Relaxed point defects in Cs3As5O9 (P31m)

Each is one defect in a periodic cell, named by the atoms that it adds and removes. Nearby atoms may have rearranged, and its site needn't be the most stable one. Unless it was free, the lattice is the bulk crystal's, which may come from another functional.

Ge in place of one As atom (As14Cs9GeO27, charge +1), loosely relaxed in r2SCAN:
51
Lattice="8.5852 0 -6.0417 -4.2926 7.435 -6.0417 4.2926 7.435 6.0417" pbc="T T T"
Cs 5.852 4.524 -6.857
Cs 1.172 7.445 -6.789
Cs 5.839 10.38 -6.833
O 2.944 4.967 -5.354
O -1.561 7.35 -5.37
O 3.015 9.839 -5.362
O 7.357 2.476 -5.328
O 7.239 12.591 -5.344
O 7.825 6.357 -4.947
As 8.573 10.012 -4.225
As -0.069 4.755 -3.98
As -0.074 9.844 -4.031
As 4.473 2.564 -3.881
As 4.306 12.458 -3.94
As 6.719 7.184 -3.762
As -2.033 7.325 -3.754
O 7.175 8.91 -3.822
As 7.67 2.227 -3.694
As 3.081 5.431 -3.74
Ge 8.828 5.419 -3.686
As 3.154 9.47 -3.726
As 7.482 12.94 -3.711
O 9.844 9.339 -3.173
O -0.826 11.268 -3.195
O -0.658 3.333 -3.054
O 8.171 3.893 -3.065
O 1.417 9.833 -3.073
O 8.069 11.275 -3.076
O 1.423 4.942 -3.016
O -1.024 5.943 -3.028
O -0.94 8.675 -3.012
O 3.869 11 -2.989
O 5.781 12.804 -2.989
O 3.252 13.551 -2.994
O 3.49 1.398 -2.948
O 5.972 2.28 -2.932
O 3.989 4.022 -2.946
O 10.396 5.854 -2.761
O 7.804 6.53 -2.524
Cs 1.201 7.425 -1.041
Cs 1.44 2.504 -0.861
Cs 5.954 10.134 -0.841
Cs 1.581 12.141 -0.84
Cs 6.088 4.729 -0.742
Cs 9.856 7.632 -0.481
O 2.841 9.636 0.587
O 7.042 7.555 0.72
O 1.549 4.907 1.058
As 2.987 5.381 2.027
As 3.018 9.195 2.205
As 6.623 7.569 2.349

Ge in place of one As atom (As14Cs9GeO27, atomic moments summing to 0.7 μB), loosely relaxed in r2SCAN:
51
Lattice="8.5852 0 -6.0417 -4.2926 7.435 -6.0417 4.2926 7.435 6.0417" pbc="T T T"
Cs 5.864 4.7 -6.836
Cs 1.123 7.458 -6.823
Cs 5.925 10.142 -6.739
O 7.294 2.506 -5.366
O 2.934 5.062 -5.387
O 7.124 7.294 -5.356
O -1.559 7.442 -5.39
O 2.9 9.786 -5.36
O 7.244 12.481 -5.349
As 0.004 4.953 -3.993
As 4.295 12.392 -3.961
As 4.349 2.53 -3.945
As 8.602 9.839 -3.945
As -0.068 9.933 -3.944
As 7.512 1.938 -3.783
Ge 8.596 4.958 -3.821
As 3.167 5.517 -3.779
As -2.068 7.417 -3.781
As 6.517 7.392 -3.775
As 3.122 9.384 -3.737
As 7.482 12.876 -3.726
O 3.378 1.361 -2.993
O 5.845 2.278 -2.996
O 8.37 3.341 -3.012
O -0.403 3.486 -3.049
O 3.826 3.958 -2.998
O 1.471 5.332 -3.038
O 10.098 5.562 -2.986
O -1.064 6.035 -3.045
O 7.315 5.956 -2.996
O 7.637 8.673 -2.99
O -1.045 8.766 -3
O 10.103 9.574 -3.005
O 1.432 9.663 -3
O 3.853 10.936 -3.014
O 8.082 11.267 -2.995
O -0.588 11.355 -2.989
O 5.77 12.736 -3.005
O 3.253 13.497 -3.011
Cs 1.582 2.718 -0.796
Cs 1.146 7.441 -0.797
Cs 5.898 10.17 -0.781
Cs 1.571 12.107 -0.779
Cs 5.823 4.671 -0.694
Cs 9.72 7.493 -0.692
O 2.919 9.788 0.645
O 2.753 5.054 0.693
O 7.026 7.467 0.689
As 3.152 5.532 2.271
As 6.573 7.478 2.315
As 3.196 9.362 2.254
